Relaxed point defects in BaCdO2 (Pnma)

Each is one defect in a periodic cell, named by the atoms that it adds and removes. Nearby atoms may have rearranged, and its site needn't be the most stable one. Unless it was free, the lattice is the bulk crystal's, which may come from another functional.

One O vacancy (Ba16Cd16O31, charge +1, atomic moments summing to 0.5 μB), relaxed in r2SCAN:
63
Lattice="6.1619 -7.3407 0 6.1619 7.3407 0 0 0 11.9682" pbc="T T T"
O 4.421 -2.742 0.2
O 4.438 0.919 0.221
O 10.56 0.918 0.19
O 4.422 4.581 0.198
Cd 3.659 -0.924 1.307
Cd 9.798 -0.921 1.286
Cd 3.659 2.764 1.306
Cd 9.798 2.759 1.286
Ba 6.777 -6.421 1.7
Ba 6.793 -2.75 1.704
Ba 6.795 0.919 1.702
Ba 6.793 4.595 1.704
O 5.258 -4.585 2.988
O 8.334 -4.603 2.988
O 2.173 -0.899 2.99
O 5.256 -0.915 3.007
O 8.333 -0.925 2.983
O 11.419 -0.919 2.99
O 5.259 2.752 3.005
O 8.332 2.767 2.98
Ba 3.715 -2.759 4.285
Ba 9.876 -2.749 4.285
Ba 3.719 0.922 4.281
Ba 9.863 0.921 4.275
Cd 6.726 -4.593 4.7
Cd 6.736 -0.921 4.702
Cd 6.737 2.761 4.701
Cd 6.726 6.431 4.7
O 7.517 -2.759 5.777
O 7.51 0.919 5.78
O 7.519 4.598 5.779
O 1.34 0.919 5.86
O 4.79 -4.594 6.168
O 4.828 -0.926 6.222
O 10.95 -0.912 6.166
O 4.829 2.763 6.222
Cd 5.617 0.918 7.247
Cd 5.602 -6.425 7.255
Cd 5.611 -2.794 7.261
Cd 5.611 4.631 7.261
Ba 2.517 -0.982 7.634
Ba 2.518 2.817 7.632
Ba 8.618 -0.917 7.674
Ba 8.619 2.753 7.674
O 3.991 -2.765 8.99
O 7.069 -2.793 8.97
O 3.864 0.915 8.979
O 7.069 0.918 8.971
O 10.248 0.915 8.987
O 3.991 4.597 8.989
O 7.067 4.628 8.972
Ba 5.473 -4.537 10.325
Ba 5.544 -0.926 10.261
Ba 5.543 2.758 10.26
Ba 5.475 6.369 10.328
Cd 8.66 -2.768 10.682
Cd 2.497 -2.736 10.683
Cd 8.672 0.918 10.693
Cd 2.594 0.919 10.779
O 7.86 -4.612 11.724
O 1.7 -0.89 11.724
O 7.888 -0.927 11.744
O 7.887 2.762 11.745

One interstitial Cd atom (Ba16Cd17O32, charge +1, atomic moments summing to 0.6 μB), loosely relaxed in r2SCAN:
65
Lattice="6.1619 -7.3407 0 6.1619 7.3407 0 0 0 11.9682" pbc="T T T"
O 4.388 4.573 0.11
O 4.434 -2.754 0.193
O 4.596 0.811 0.153
O 10.745 1.011 0.157
Cd 3.439 2.365 1.031
Cd 9.615 -0.553 1.066
Cd 3.727 -0.931 1.29
Cd 9.891 2.764 1.289
Ba 6.756 -6.478 1.742
Ba 6.8 -2.749 1.696
Ba 6.762 0.97 1.744
Ba 7.105 4.586 1.671
Cd 4.102 4.561 2.278
O 8.526 -4.423 2.932
O 5.335 -4.614 3.003
O 8.493 -1.051 2.954
O 2.261 -0.891 2.998
O 5.323 -0.897 3.002
O 8.435 2.731 2.998
O 5.34 2.867 3.028
O 5.319 6.285 3.015
Ba 3.778 -2.753 4.317
Ba 9.896 0.872 4.286
Ba 3.737 0.96 4.281
Cd 6.7 -4.619 4.739
Cd 6.708 -0.887 4.729
Cd 6.775 2.788 4.73
Cd 6.77 6.382 4.721
Ba 9.724 -2.752 4.985
O 1.398 0.928 5.734
O 7.564 0.906 5.745
O 7.367 -2.754 5.842
O 7.568 4.588 5.812
O 4.788 -4.611 6.184
O 4.79 -0.893 6.18
O 11.012 -0.919 6.267
O 4.847 2.753 6.272
Cd 5.57 -6.412 7.266
Cd 5.554 -2.75 7.288
Cd 5.574 0.904 7.266
Cd 5.674 4.588 7.354
Ba 2.458 -0.92 7.638
Ba 8.62 2.757 7.645
Ba 8.565 -0.871 7.784
Ba 2.404 2.707 7.783
O 3.981 -2.753 8.944
O 0.868 0.884 8.933
O 7.033 0.948 8.938
O 3.977 4.586 8.947
O 7.075 -2.755 8.992
O 3.953 0.911 8.993
O 10.116 0.917 8.995
O 7.102 4.589 9.022
Ba 5.51 -4.591 10.248
Ba 5.516 -0.922 10.249
Ba 5.526 2.745 10.253
Ba 5.52 6.422 10.258
Cd 2.437 0.806 10.601
Cd 8.606 1.015 10.614
Cd 2.54 -2.754 10.666
Cd 8.65 -2.755 10.675
O 7.827 -4.663 11.678
O 7.843 -0.854 11.688
O 1.749 -0.926 11.783
O 7.913 2.759 11.78

O in place of one Ba atom (Ba15Cd16O33, charge -2), loosely relaxed in r2SCAN:
64
Lattice="6.1619 -7.3407 0 6.1619 7.3407 0 0 0 11.9682" pbc="T T T"
O 4.468 -2.793 0.149
O 10.416 0.933 0.137
O 4.508 0.984 0.13
O 4.44 4.649 0.203
Cd 3.761 -0.899 1.101
Cd 9.836 -0.87 1.314
Cd 9.853 2.745 1.3
Cd 3.597 2.753 1.264
Ba 6.8 -2.869 1.655
Ba 6.792 0.985 1.667
Ba 6.812 4.869 1.664
O 2.064 -0.221 2.318
O 5.193 -0.928 2.941
O 5.193 -4.479 3.041
O 8.419 -4.396 3.028
O 8.288 -0.875 2.96
O 5.265 2.78 2.957
O 8.341 2.82 2.951
O 11.301 -1.003 3.083
O 2.099 -1.14 3.501
Ba 3.632 0.938 4.178
Ba 9.883 0.946 4.207
Ba 9.849 -2.742 4.317
Ba 3.793 -2.799 4.371
Cd 6.77 -4.662 4.555
Cd 6.7 -0.897 4.635
Cd 6.723 2.81 4.632
Cd 6.53 6.493 4.824
O 7.425 -2.752 5.741
O 7.481 0.949 5.72
O 1.32 0.975 5.822
O 7.444 4.585 5.821
O 4.741 -4.607 6.2
O 4.795 -0.903 6.189
O 4.744 2.769 6.18
O 10.911 -0.866 6.262
Cd 5.59 -2.775 7.231
Cd 5.547 0.947 7.217
Cd 5.549 -6.358 7.305
Cd 5.556 4.581 7.27
Ba 8.571 -0.881 7.641
Ba 8.565 2.746 7.647
Ba 2.416 -0.895 7.698
Ba 2.407 2.771 7.687
O 3.981 -2.797 8.922
O 7.043 -2.72 8.934
O 7.023 0.931 8.929
O 7.033 4.582 8.937
O 0.876 0.95 8.969
O 3.947 0.945 8.951
O 10.116 0.93 8.986
O 3.965 4.661 8.958
Ba 5.498 -0.914 10.202
Ba 5.563 -4.596 10.344
Ba 5.483 2.79 10.274
Ba 5.562 6.465 10.332
Cd 2.527 -2.868 10.618
Cd 8.685 -2.638 10.663
Cd 8.612 0.932 10.676
Cd 2.482 0.953 10.736
O 1.859 -1.001 11.51
O 7.991 -4.483 11.646
O 7.786 -0.899 11.73
O 7.805 2.771 11.738

O in place of one Ba atom (Ba15Cd16O33, charge -4), loosely relaxed in r2SCAN:
64
Lattice="6.1619 -7.3407 0 6.1619 7.3407 0 0 0 11.9682" pbc="T T T"
O 10.427 0.919 0.137
O 4.4 -2.769 0.21
O 4.398 4.606 0.209
Cd 3.633 -0.941 1.294
Cd 9.831 -0.885 1.321
Cd 9.831 2.722 1.321
Cd 3.622 2.781 1.297
O 2.629 0.915 1.555
Ba 6.8 -2.902 1.671
Ba 6.769 0.924 1.688
Ba 6.799 4.743 1.668
O 5.258 -0.962 2.993
O 8.324 -0.878 2.987
O 8.327 2.72 2.989
O 5.255 2.799 2.993
O 5.159 -4.484 3.052
O 11.324 -1.015 3.051
O 8.326 -4.189 3.218
O 2.161 -1.314 3.223
Ba 3.418 0.915 3.993
Ba 9.931 0.916 4.209
Ba 3.735 -2.775 4.386
Ba 9.899 -2.724 4.383
Cd 6.708 -4.588 4.653
Cd 6.706 -0.908 4.659
Cd 6.704 2.746 4.658
Cd 6.707 6.423 4.658
O 7.428 -2.702 5.845
O 1.294 0.919 5.787
O 7.5 0.92 5.754
O 7.427 4.537 5.847
O 4.769 -4.623 6.217
O 4.743 -0.922 6.228
O 10.933 -0.882 6.219
O 4.74 2.758 6.226
Cd 5.489 0.92 7.232
Cd 5.539 -6.422 7.282
Cd 5.562 -2.764 7.26
Cd 5.561 4.598 7.261
Ba 8.552 -0.896 7.643
Ba 8.552 2.734 7.644
Ba 2.393 -0.885 7.757
Ba 2.392 2.723 7.757
O 3.954 -2.838 8.934
O 7.039 -2.735 8.926
O 0.808 0.92 8.944
O 7.008 0.919 8.913
O 7.038 4.572 8.927
O 3.952 4.671 8.935
O 3.897 0.919 8.995
O 10.073 0.916 8.982
Ba 5.475 -0.933 10.237
Ba 5.476 2.77 10.241
Ba 5.548 -4.625 10.336
Ba 5.549 6.459 10.336
Cd 2.525 -2.879 10.639
Cd 8.685 -2.625 10.641
Cd 8.597 0.919 10.682
Cd 2.54 0.919 11.17
O 7.866 -4.399 11.539
O 1.708 -1.103 11.53
O 7.83 -0.905 11.752
O 7.832 2.744 11.751
O 4.871 0.916 11.897

O in place of one Ba atom (Ba15Cd16O33, charge -1, atomic moments summing to 0.9 μB), loosely relaxed in r2SCAN:
64
Lattice="6.1619 -7.3407 0 6.1619 7.3407 0 0 0 11.9682" pbc="T T T"
O 4.471 -2.801 0.142
O 10.408 0.932 0.141
O 4.499 0.986 0.131
O 4.435 4.647 0.209
Cd 3.762 -0.903 1.088
Cd 9.814 -0.872 1.307
Cd 3.578 2.746 1.265
Cd 9.827 2.747 1.293
Ba 6.786 -2.882 1.653
Ba 6.779 0.967 1.655
Ba 6.777 4.836 1.652
O 2.027 -0.197 2.316
O 5.146 -0.924 2.928
O 5.243 2.786 2.944
O 5.16 -4.473 3.039
O 8.4 -4.428 3.049
O 8.269 -0.885 2.961
O 8.31 2.836 2.966
O 11.304 -1.013 3.091
O 2.067 -1.09 3.46
Ba 3.647 0.949 4.208
Ba 9.873 0.935 4.206
Ba 9.822 -2.728 4.327
Ba 3.764 -2.784 4.377
Cd 6.737 -4.669 4.571
Cd 6.686 -0.902 4.635
Cd 6.702 2.814 4.643
Cd 6.506 6.492 4.834
O 7.415 -2.76 5.735
O 7.47 0.95 5.717
O 1.318 0.949 5.817
O 7.433 4.611 5.805
O 4.768 -4.608 6.166
O 4.81 -0.899 6.174
O 4.772 2.775 6.161
O 10.911 -0.863 6.261
Cd 5.599 -2.775 7.232
Cd 5.57 0.949 7.22
Cd 5.56 -6.355 7.311
Cd 5.565 4.586 7.283
Ba 8.584 -0.887 7.643
Ba 8.589 2.757 7.64
Ba 2.434 -0.907 7.692
Ba 2.421 2.783 7.684
O 4.001 -2.799 8.915
O 7.06 -2.721 8.938
O 3.97 0.947 8.934
O 7.053 0.941 8.939
O 0.902 0.939 8.975
O 10.136 0.929 8.977
O 7.054 4.589 8.951
O 3.984 4.659 8.955
Ba 5.512 -0.909 10.204
Ba 5.574 -4.602 10.342
Ba 5.493 2.787 10.275
Ba 5.573 6.468 10.34
Cd 2.543 -2.872 10.618
Cd 8.696 -2.642 10.663
Cd 8.623 0.932 10.674
Cd 2.502 0.956 10.723
O 1.91 -1.002 11.56
O 8.004 -4.487 11.656
O 7.799 -0.904 11.74
O 7.822 2.773 11.762

O in place of one Ba atom (Ba15Cd16O33, charge -3, atomic moments summing to 0.9 μB), loosely relaxed in r2SCAN:
64
Lattice="6.1619 -7.3407 0 6.1619 7.3407 0 0 0 11.9682" pbc="T T T"
O 10.429 0.919 0.131
O 4.418 -2.835 0.184
O 4.417 4.67 0.184
Cd 3.587 -1.12 1.319
Cd 9.824 -0.854 1.331
Cd 9.823 2.69 1.332
Cd 3.589 2.951 1.317
O 2.93 0.915 1.451
Ba 6.764 -2.886 1.683
Ba 6.738 0.922 1.694
Ba 6.762 4.718 1.684
O 5.244 -0.973 2.991
O 8.307 -0.885 2.982
O 8.307 2.723 2.986
O 5.238 2.807 2.996
O 5.15 -4.485 3.069
O 11.317 -1.017 3.065
O 8.337 -4.285 3.159
O 2.17 -1.221 3.155
Ba 3.525 0.908 4.072
Ba 9.917 0.912 4.229
Ba 3.7 -2.778 4.389
Ba 9.864 -2.714 4.39
Cd 6.711 -4.611 4.644
Cd 6.713 6.446 4.646
Cd 6.696 -0.916 4.668
Cd 6.694 2.755 4.668
O 7.429 -2.724 5.825
O 1.318 0.919 5.786
O 7.484 0.92 5.755
O 7.428 4.56 5.825
O 4.774 -4.625 6.222
O 4.75 -0.918 6.216
O 10.939 -0.878 6.223
O 4.745 2.755 6.215
Cd 5.504 0.92 7.239
Cd 5.555 -6.421 7.292
Cd 5.561 -2.769 7.258
Cd 5.56 4.605 7.257
Ba 8.562 -0.895 7.648
Ba 2.398 -0.894 7.735
Ba 2.397 2.734 7.739
Ba 8.559 2.737 7.651
O 3.953 -2.825 8.946
O 7.03 -2.728 8.936
O 7.008 0.917 8.93
O 7.029 4.573 8.935
O 3.953 4.66 8.946
O 0.844 0.921 8.972
O 3.906 0.917 8.993
O 10.086 0.919 8.983
Ba 5.462 -0.935 10.248
Ba 5.466 2.772 10.241
Ba 5.551 -4.622 10.339
Ba 5.549 6.461 10.338
Cd 2.502 -2.891 10.638
Cd 8.664 -2.612 10.64
Cd 8.596 0.919 10.684
Cd 2.506 0.92 11.015
O 7.922 -4.414 11.593
O 1.761 -1.088 11.591
O 7.794 -0.898 11.757
O 7.795 2.738 11.755
O 4.717 0.926 11.953

O in place of one Cd atom (Ba16Cd15O33, charge -2), loosely relaxed in r2SCAN:
64
Lattice="6.1619 -7.3407 0 6.1619 7.3407 0 0 0 11.9682" pbc="T T T"
O 4.422 -2.734 0.237
O 10.594 0.923 0.24
O 4.417 4.582 0.257
O 4.604 0.923 0.451
Cd 3.558 -0.863 1.218
Cd 3.549 2.701 1.209
Cd 9.804 -0.922 1.288
Cd 9.817 2.77 1.289
Ba 6.85 -6.421 1.588
Ba 6.756 -2.715 1.732
Ba 6.813 0.907 1.767
Ba 6.764 4.569 1.755
O 5.272 -4.6 3.006
O 8.348 -4.597 3.01
O 2.185 -0.901 3.012
O 8.373 -0.93 3.029
O 11.419 -0.901 2.999
O 8.375 2.759 3.018
O 5.256 -0.908 3.07
O 5.264 2.739 3.075
Ba 9.883 -2.787 4.29
Ba 3.724 -2.736 4.281
Ba 3.712 0.918 4.307
Ba 9.905 0.921 4.271
Cd 6.746 -4.594 4.701
Cd 6.754 -0.974 4.713
Cd 6.753 2.793 4.706
Cd 6.725 6.438 4.676
O 1.328 0.91 5.739
O 7.587 0.918 5.742
O 7.535 -2.788 5.815
O 7.506 4.612 5.776
O 4.746 -4.558 6.185
O 4.848 -0.952 6.163
O 10.913 -0.942 6.191
O 4.819 2.783 6.195
Cd 5.779 0.931 7.112
Cd 5.481 -6.412 7.221
Cd 5.552 -2.742 7.302
Cd 5.521 4.578 7.302
Ba 2.285 -0.96 7.706
Ba 8.586 -0.959 7.744
Ba 8.602 2.768 7.734
Ba 2.404 2.661 7.828
O 4.033 0.672 8.384
O 6.896 -6.451 8.815
O 3.921 -2.783 9.027
O 7.002 -2.719 8.99
O 7.012 0.942 9.002
O 10.058 0.919 9.012
O 6.992 4.542 8.981
O 3.941 4.62 9.045
O 3.65 1.105 9.755
Ba 5.597 -4.603 10.285
Ba 5.365 -0.83 10.296
Ba 5.591 6.479 10.302
Ba 5.492 2.781 10.376
Cd 8.618 -2.751 10.737
Cd 2.478 -2.744 10.737
Cd 8.631 0.917 10.709
O 7.858 -0.884 11.793
O 7.886 2.732 11.81
O 7.732 -4.389 11.915
O 1.577 -1.123 11.917

O in place of one Cd atom (Ba16Cd15O33, charge -4), loosely relaxed in r2SCAN:
64
Lattice="6.1619 -7.3407 0 6.1619 7.3407 0 0 0 11.9682" pbc="T T T"
O 4.391 -2.758 0.238
O 7.142 -4.578 0.284
O 4.599 0.835 0.347
O 10.525 0.851 0.252
O 4.414 4.55 0.31
Cd 3.178 2.529 0.639
Cd 3.536 -0.896 1.221
Cd 9.776 -0.994 1.298
Cd 9.842 2.735 1.268
Ba 6.731 -6.538 1.724
Ba 6.779 0.924 1.737
Ba 6.721 4.475 1.716
Ba 6.723 -2.718 1.787
O 8.363 -4.655 2.98
O 2.175 -0.996 3.041
O 11.375 -1.005 3.039
O 5.214 -0.902 3.037
O 8.353 -0.903 3.04
O 8.397 2.726 3.003
O 5.243 -4.637 3.069
O 5.352 2.674 3.154
Ba 9.88 -2.872 4.23
Ba 3.723 0.916 4.235
Ba 3.725 -2.763 4.279
Ba 9.884 0.88 4.283
Cd 6.799 -4.627 4.695
Cd 6.733 -0.959 4.692
Cd 6.744 6.383 4.697
Cd 6.79 2.761 4.757
O 1.379 0.874 5.72
O 7.54 -2.783 5.75
O 7.555 0.893 5.785
O 7.571 4.583 5.821
O 4.843 -1.017 6.088
O 10.961 -0.914 6.085
O 4.772 -4.594 6.186
O 4.865 2.793 6.226
Cd 5.55 -6.447 7.204
Cd 5.698 0.862 7.173
Cd 5.601 -2.772 7.256
Cd 5.623 4.642 7.267
Ba 8.629 -0.927 7.647
Ba 2.479 -0.898 7.731
Ba 8.642 2.752 7.748
Ba 2.552 2.659 7.909
O 4.199 0.711 8.682
O 0.82 0.797 8.775
O 7.03 -2.622 8.911
O 4.107 4.894 8.887
O 3.983 -2.795 9.019
O 7.145 0.901 9.001
O 10.146 0.934 8.994
O 7.1 4.548 8.989
Ba 5.763 -4.633 10.207
Ba 5.425 2.701 10.217
Ba 5.426 -0.882 10.28
Ba 5.657 6.475 10.306
O 2.918 2.692 10.359
Cd 8.685 -2.607 10.643
Cd 2.503 -2.799 10.732
Cd 8.689 0.909 10.694
O 7.853 -0.924 11.783
O 7.87 2.694 11.809
O 1.613 -1.153 11.929

O in place of one Cd atom (Ba16Cd15O33, charge -1, atomic moments summing to 0.9 μB), loosely relaxed in r2SCAN:
64
Lattice="6.1619 -7.3407 0 6.1619 7.3407 0 0 0 11.9682" pbc="T T T"
O 4.442 -2.734 0.23
O 10.602 0.916 0.226
O 4.443 4.568 0.224
O 4.627 0.921 0.336
Cd 3.567 -0.858 1.2
Cd 3.57 2.697 1.199
Cd 9.829 -0.937 1.278
Cd 9.831 2.768 1.277
Ba 6.853 -6.424 1.577
Ba 6.781 -2.726 1.741
Ba 6.823 0.914 1.747
Ba 6.78 4.568 1.73
O 5.272 -4.592 2.999
O 8.361 -4.599 3.001
O 2.198 -0.904 2.998
O 8.382 -0.93 3.006
O 11.427 -0.92 2.992
O 8.384 2.769 2.998
O 5.258 -0.901 3.07
O 5.262 2.737 3.064
Ba 9.881 -2.778 4.284
Ba 3.724 -2.737 4.277
Ba 3.707 0.919 4.278
Ba 9.91 0.918 4.26
Cd 6.744 -4.601 4.679
Cd 6.758 -0.949 4.7
Cd 6.762 2.784 4.69
Cd 6.737 6.44 4.666
O 1.341 0.914 5.749
O 7.566 0.92 5.728
O 7.491 -2.77 5.805
O 7.492 4.607 5.787
O 4.758 -4.56 6.192
O 10.923 -0.943 6.185
O 4.776 -0.89 6.265
O 4.767 2.738 6.25
Cd 5.72 0.931 7.121
Cd 5.503 -6.422 7.21
Cd 5.542 -2.742 7.295
Cd 5.537 4.579 7.286
Ba 2.331 -0.944 7.689
Ba 8.597 -0.937 7.724
Ba 2.365 2.743 7.731
Ba 8.609 2.761 7.723
O 0.784 0.903 8.803
O 3.971 0.804 8.868
O 6.937 0.916 8.944
O 3.948 -2.762 9.021
O 7.023 -2.735 8.975
O 10.063 0.913 9.005
O 3.949 4.586 9.012
O 7.021 4.559 8.961
O 3.241 1.124 9.995
Ba 5.61 -4.632 10.295
Ba 5.508 2.766 10.342
Ba 5.604 6.454 10.295
Ba 5.49 -0.931 10.35
Cd 8.657 -2.783 10.73
Cd 2.497 -2.74 10.728
Cd 8.67 0.911 10.715
O 7.883 -0.895 11.76
O 7.879 2.72 11.757
O 7.739 -4.386 11.918
O 1.593 -1.122 11.9

O in place of one Cd atom (Ba16Cd15O33, charge -3, atomic moments summing to 0.9 μB), loosely relaxed in r2SCAN:
64
Lattice="6.1619 -7.3407 0 6.1619 7.3407 0 0 0 11.9682" pbc="T T T"
O 7.412 -4.416 0.138
O 4.412 -2.768 0.24
O 10.573 0.881 0.23
O 4.42 4.558 0.272
O 4.62 0.854 0.352
Cd 3.404 2.617 0.956
Cd 3.552 -0.891 1.198
Cd 9.8 -0.961 1.289
Cd 9.831 2.736 1.268
Ba 6.796 -6.489 1.638
Ba 6.804 0.918 1.738
Ba 6.749 4.508 1.709
Ba 6.724 -2.698 1.793
O 8.389 -4.642 2.944
O 5.28 -4.634 3.03
O 2.182 -0.959 3.011
O 8.365 -0.917 3.032
O 11.409 -0.95 3
O 8.397 2.738 3
O 5.231 -0.9 3.052
O 5.319 2.703 3.095
Ba 9.89 -2.834 4.244
Ba 3.722 -2.759 4.277
Ba 3.729 0.915 4.255
Ba 9.893 0.895 4.275
Cd 6.783 -4.63 4.689
Cd 6.738 -0.957 4.709
Cd 6.764 2.76 4.734
Cd 6.75 6.402 4.684
O 1.386 0.89 5.716
O 7.538 -2.8 5.75
O 7.535 0.898 5.778
O 7.55 4.588 5.797
O 4.837 -1.014 6.123
O 10.95 -0.939 6.098
O 4.768 -4.598 6.174
O 4.839 2.783 6.19
Cd 5.526 -6.455 7.194
Cd 5.668 0.876 7.19
Cd 5.593 -2.787 7.262
Cd 5.599 4.606 7.269
Ba 8.618 -0.94 7.669
Ba 8.612 2.733 7.732
Ba 2.46 -0.901 7.751
Ba 2.489 2.64 7.856
O 4.158 0.783 8.721
O 0.786 0.807 8.771
O 7.029 -2.677 8.934
O 4.046 4.74 8.921
O 3.975 -2.816 9.019
O 7.113 0.889 9.001
O 10.124 0.901 8.989
O 7.069 4.524 8.982
Ba 5.692 -4.657 10.223
Ba 5.428 -0.895 10.281
Ba 5.407 2.663 10.256
Ba 5.638 6.434 10.276
O 2.746 2.535 10.505
Cd 2.489 -2.806 10.721
Cd 8.663 -2.653 10.681
Cd 8.673 0.909 10.686
O 7.875 -0.915 11.794
O 7.864 2.694 11.8
O 1.618 -1.14 11.901

Ba in place of one O atom (Ba17Cd16O31, charge +2), loosely relaxed in r2SCAN:
64
Lattice="6.1619 -7.3407 0 6.1619 7.3407 0 0 0 11.9682" pbc="T T T"
O 4.508 -2.713 0.22
O 4.505 1.02 0.19
O 4.571 4.651 0.219
O 10.688 0.874 0.285
Cd 3.753 -0.832 1.21
Cd 9.98 2.745 1.247
Cd 3.755 2.864 1.194
Cd 9.876 -0.95 1.306
Ba 6.915 -6.318 1.618
Ba 6.767 -2.714 1.65
Ba 6.902 0.964 1.561
Ba 6.953 4.645 1.608
O 2.325 -0.828 2.848
O 2.335 2.766 2.798
O 5.338 -0.802 2.943
O 8.36 -0.742 2.919
O 8.546 2.773 2.871
O 5.405 -4.61 3.055
O 5.561 2.763 3.099
O 5.309 6.067 3.261
Ba 3.926 1.128 4.137
Ba 3.858 -2.754 4.227
Ba 9.102 -2.683 4.277
Ba 10.06 0.822 4.26
Cd 7.319 2.334 4.545
Cd 5.687 4.325 4.675
Cd 6.53 -0.755 4.753
Ba 0.998 -0.555 4.866
Cd 6.594 -4.687 5.066
O 7.657 4.398 5.686
O 7.159 -2.578 5.821
O 7.638 0.789 5.904
O 4.546 -4.459 6.237
O 4.617 -0.697 6.161
O 4.743 2.945 6.208
O 11.05 -0.889 6.293
Cd 5.475 -6.252 7.345
Cd 5.465 -2.639 7.312
Cd 5.545 1.04 7.29
Cd 5.525 4.691 7.489
Ba 8.555 2.814 7.744
Ba 8.601 -0.863 7.753
Ba 2.462 2.87 7.819
Ba 2.526 -0.884 7.893
O 0.919 0.988 8.905
O 3.99 -2.653 9.031
O 7.036 -2.688 8.984
O 3.991 1.011 8.999
O 7.037 0.957 8.967
O 10.151 0.976 9.033
O 7.081 4.667 9.016
O 3.978 4.649 9.09
Ba 5.548 -4.514 10.274
Ba 5.573 -0.844 10.286
Ba 5.581 2.811 10.307
Ba 5.561 6.511 10.324
Cd 2.565 -2.711 10.73
Cd 8.661 -2.693 10.71
Cd 8.714 0.943 10.69
Cd 2.554 1.014 10.693
O 7.884 -4.529 11.729
O 1.805 -0.838 11.698
O 8.002 2.784 11.729
O 7.941 -0.876 11.758

Ba in place of one O atom (Ba17Cd16O31, charge +4), loosely relaxed in r2SCAN:
64
Lattice="6.1619 -7.3407 0 6.1619 7.3407 0 0 0 11.9682" pbc="T T T"
O 4.35 4.447 0.215
O 4.292 -2.575 0.287
O 4.823 0.916 0.333
O 10.372 0.91 0.253
Cd 9.786 -1.013 1.273
Cd 9.763 2.833 1.337
Cd 3.828 -0.886 1.516
Cd 3.804 2.754 1.456
Ba 6.71 -6.418 1.673
Ba 6.846 -2.77 1.683
Ba 6.845 4.618 1.677
Ba 6.939 0.921 1.757
O 8.379 -4.668 2.978
O 5.285 -4.54 2.961
O 8.375 -1.011 2.95
O 11.462 -0.96 2.966
O 2.214 -0.808 2.971
O 8.356 2.852 2.991
O 5.367 -0.866 3.097
O 5.352 2.725 3.053
Ba 9.851 0.915 4.143
Ba 9.95 -2.739 4.229
Ba 3.78 -2.744 4.289
Ba 3.81 0.926 4.3
Cd 6.742 -4.601 4.661
Cd 6.85 -0.961 4.719
Cd 6.859 2.796 4.704
Cd 6.765 6.456 4.654
O 7.562 -2.803 5.766
O 7.668 0.901 5.765
O 7.582 4.672 5.751
O 1.212 0.932 6.031
O 4.664 -4.527 6.078
O 10.817 -0.995 6.082
O 5.1 2.758 6.235
O 5.002 -0.962 6.296
Cd 11.43 0.911 6.919
Cd 5.813 0.888 7.147
Cd 5.695 4.731 7.205
Cd 5.673 -2.914 7.263
Ba 2.818 2.912 7.297
Ba 2.693 -1.04 7.47
Ba 8.618 -0.94 7.664
Ba 8.596 2.791 7.682
O 10.431 0.926 8.925
O 3.898 4.531 8.948
O 6.992 4.846 8.937
O 6.967 -3.457 8.951
O 3.928 -2.665 9.005
O 7.082 0.891 8.967
O 3.542 0.953 9.165
Ba 7.157 -6.121 9.33
Ba 5.574 -0.921 10.218
Ba 5.569 2.757 10.19
Ba 11.305 -1.135 10.432
Ba 4.981 -4.335 10.575
Cd 8.546 -3.016 10.613
Cd 2.335 -2.482 10.639
Cd 8.584 0.889 10.717
Cd 2.964 0.846 11.35
O 1.396 -0.655 11.475
O 7.65 -4.816 11.576
O 7.929 -1.074 11.58
O 7.995 2.871 11.605

Ba in place of one O atom (Ba17Cd16O31, charge -2), loosely relaxed in r2SCAN:
64
Lattice="6.1619 -7.3407 0 6.1619 7.3407 0 0 0 11.9682" pbc="T T T"
O 7.237 -4.407 0.059
O 10.411 0.907 0.223
O 4.262 -2.614 0.282
O 4.57 1.02 0.261
O 4.519 4.562 0.251
Cd 9.774 2.793 1.216
Cd 9.766 -0.965 1.343
Cd 3.683 -0.737 1.283
Cd 3.764 2.856 1.394
Ba 6.689 -6.371 1.706
Ba 6.843 0.973 1.714
Ba 6.79 -2.694 1.789
Ba 6.81 4.692 1.788
O 5.187 -4.491 2.871
O 2.214 -0.78 2.883
O 8.315 2.8 2.936
O 8.454 -4.546 2.976
O 11.378 -0.9 2.952
O 5.298 -0.774 3.002
O 5.356 2.807 3.028
O 8.373 -0.871 3.056
Ba 3.735 -2.719 3.998
Ba 10.039 -2.691 4.334
Ba 3.791 0.965 4.262
Ba 9.857 1.014 4.265
Cd 6.856 -4.891 4.644
Cd 6.904 -0.967 4.669
Cd 6.818 2.784 4.742
Cd 0.612 -0.441 4.85
O 7.256 4.783 5.57
O 7.775 -2.945 5.68
O 7.528 0.951 5.832
O 3.999 -4.246 6.093
O 5.404 -1.205 6.201
O 10.843 -0.688 6.238
O 2.241 0.412 6.275
O 4.985 2.795 6.271
Ba 3.207 -1.785 7.037
Cd 5.298 -5.959 7.119
Cd 5.975 -3.288 7.059
Cd 5.591 0.797 7.206
Cd 5.585 4.822 7.203
Ba 2.735 2.735 7.583
Ba 8.514 -0.942 7.684
Ba 8.338 2.663 7.862
Ba 1.466 -0.047 8.726
O 3.975 0.569 8.733
O 3.966 4.629 8.924
O 6.979 -2.702 8.967
O 6.959 4.817 8.968
O 6.959 0.848 9.061
O 10.025 0.878 9.061
O 3.805 -2.866 9.221
Ba 5.48 2.75 10.204
Ba 5.323 -4.548 10.297
Ba 5.426 -0.987 10.251
Ba 11.247 -1.033 10.483
Cd 8.462 -3.03 10.651
Cd 8.521 0.891 10.746
Cd 2.349 -2.607 10.808
Cd 2.612 1.467 11.055
O 1.527 -0.619 11.504
O 7.768 2.811 11.733
O 7.961 -1.033 11.76
